Relaxed structures: BaSr2Ga2Si2

Films of BaSr2Ga2Si2 were cut with (010) or (100) faces. Each has the bulk's composition, and bare surfaces. Indices refer to the conventional cell of the ordered crystal (Immm). The in-plane lattice was held at the bulk's, and all atoms relaxed.

BaSr2Ga2Si2 (Immm), relaxed in PBEsol:
{"group": "Immm", "cell": {"a": 4.169, "b": 4.854, "c": 18.883}, "sites": [["Ba", "2a", 0, 0, 0], ["Ga", "4i", 0, 0, 0.4334], ["Si", "4j", 0, 0.5, 0.1395], ["Sr", "4j", 0, 0.5, 0.3154]]}

The (010) surface of BaSr2Ga2Si2 (Immm), 12.1 Å film, relaxed in r2SCAN:
35
Lattice="19.0021 0 0 0 4.2081 0 0 0 22.7093" pbc="T T F"
Ga 1.332 2.104 6.345
Ga 17.67 2.104 6.345
Ba 9.501 2.104 6.411
Sr 5.77 0 6.478
Sr 13.232 0 6.478
Si 2.562 0 6.644
Si 16.44 0 6.644
Ga 8.243 0 8.77
Ga 10.759 0 8.77
Si 6.855 2.104 8.791
Si 12.148 2.104 8.791
Ba 0 0 8.884
Sr 3.49 2.104 8.938
Sr 15.512 2.104 8.938
Si 2.641 0 11.355
Sr 6.045 0 11.355
Sr 12.957 0 11.355
Si 16.361 0 11.355
Ga 1.249 2.104 11.355
Ba 9.501 2.104 11.355
Ga 17.753 2.104 11.355
Ba 0 0 13.826
Sr 3.49 2.104 13.771
Sr 15.512 2.104 13.771
Ga 8.243 0 13.939
Ga 10.759 0 13.939
Si 6.855 2.104 13.918
Si 12.148 2.104 13.918
Si 2.562 0 16.065
Si 16.44 0 16.065
Sr 5.77 0 16.231
Sr 13.232 0 16.231
Ba 9.501 2.104 16.299
Ga 1.332 2.104 16.365
Ga 17.67 2.104 16.365

The (010) surface of BaSr2Ga2Si2 (Immm), 12.1 Å film, relaxed in PBEsol:
35
Lattice="18.8824 0 0 0 4.1687 0 0 0 22.7093" pbc="T T F"
Ga 1.322 2.084 6.447
Ga 17.56 2.084 6.447
Ba 9.441 2.084 6.517
Sr 5.741 0 6.573
Sr 13.141 0 6.573
Si 2.564 0 6.743
Si 16.318 0 6.743
Ga 8.189 0 8.828
Ga 10.693 0 8.828
Si 6.802 2.084 8.831
Si 12.08 2.084 8.831
Ba 0 0 8.915
Sr 3.483 2.084 8.985
Sr 15.399 2.084 8.985
Si 2.631 0 11.355
Sr 5.995 0 11.355
Sr 12.888 0 11.355
Si 16.251 0 11.355
Ga 1.246 2.084 11.355
Ba 9.441 2.084 11.355
Ga 17.636 2.084 11.355
Sr 3.483 2.084 13.724
Sr 15.399 2.084 13.724
Ba 0 0 13.795
Ga 8.189 0 13.881
Ga 10.693 0 13.881
Si 6.802 2.084 13.878
Si 12.08 2.084 13.878
Si 2.564 0 15.966
Si 16.318 0 15.966
Sr 5.741 0 16.136
Sr 13.141 0 16.136
Ba 9.441 2.084 16.192
Ga 1.322 2.084 16.263
Ga 17.56 2.084 16.263

The (100) surface of BaSr2Ga2Si2 (Immm), 10.4 Å film, relaxed in r2SCAN:
35
Lattice="19.0021 0 0 0 4.9457 0 0 0 21.3372" pbc="T T F"
Ba 9.501 2.473 6.011
Sr 3.593 0 6.389
Sr 15.409 0 6.389
Ga 1.246 2.473 6.51
Ga 17.757 2.473 6.51
Si 6.874 0 6.591
Si 12.128 0 6.591
Ba 0 0 8.52
Ga 8.247 0 8.514
Ga 10.756 0 8.514
Sr 6.053 2.473 8.541
Sr 12.949 2.473 8.541
Si 2.639 2.473 8.588
Si 16.363 2.473 8.588
Sr 3.58 0 10.669
Si 6.927 0 10.669
Si 12.075 0 10.669
Sr 15.422 0 10.669
Ga 1.252 2.473 10.669
Ba 9.501 2.473 10.669
Ga 17.75 2.473 10.669
Si 2.639 2.473 12.749
Si 16.363 2.473 12.749
Ba 0 0 12.817
Ga 8.247 0 12.824
Ga 10.756 0 12.824
Sr 6.053 2.473 12.796
Sr 12.949 2.473 12.796
Si 6.874 0 14.746
Si 12.128 0 14.746
Ga 1.246 2.473 14.827
Ga 17.757 2.473 14.827
Sr 3.593 0 14.948
Sr 15.409 0 14.948
Ba 9.501 2.473 15.326

The (100) surface of BaSr2Ga2Si2 (Immm), 10.4 Å film, relaxed in PBEsol:
35
Lattice="18.8824 0 0 0 4.8545 0 0 0 21.3372" pbc="T T F"
Ba 9.441 2.427 6.085
Sr 3.58 0 6.461
Sr 15.303 0 6.461
Ga 1.242 2.427 6.544
Ga 17.64 2.427 6.544
Si 6.829 0 6.619
Si 12.053 0 6.619
Ba 0 0 8.546
Ga 8.201 0 8.542
Ga 10.681 0 8.542
Si 2.644 2.427 8.612
Sr 6.013 2.427 8.571
Sr 12.869 2.427 8.571
Si 16.239 2.427 8.612
Sr 3.565 0 10.669
Si 6.875 0 10.669
Si 12.007 0 10.669
Sr 15.317 0 10.669
Ga 1.246 2.427 10.669
Ba 9.441 2.427 10.669
Ga 17.636 2.427 10.669
Si 2.644 2.427 12.725
Si 16.239 2.427 12.725
Ba 0 0 12.791
Ga 8.201 0 12.795
Ga 10.681 0 12.795
Sr 6.013 2.427 12.766
Sr 12.869 2.427 12.766
Si 6.829 0 14.718
Si 12.053 0 14.718
Ga 1.242 2.427 14.793
Ga 17.64 2.427 14.793
Sr 3.58 0 14.876
Sr 15.303 0 14.876
Ba 9.441 2.427 15.252
